Relaxed crystal structures

NaInO (C2/m), relaxed in r2SCAN:
{"group": "C2/m", "cell": {"a": 12.008, "b": 3.272, "c": 5.892, "beta": 116.61}, "sites": [["Na", "4i", 0.3585, 0, 0.6872], ["In", "4i", 0.8834, 0, 0.1901], ["O", "4i", 0.2653, 0, 0.2343]]}

NaTlO (C2/m), relaxed in r2SCAN:
{"group": "C2/m", "cell": {"a": 11.795, "b": 3.442, "c": 5.975, "beta": 110.79}, "sites": [["Na", "4i", 0.3507, 0, 0.6579], ["Tl", "4i", 0.8832, 0, 0.1721], ["O", "4i", 0.2552, 0, 0.2407]]}
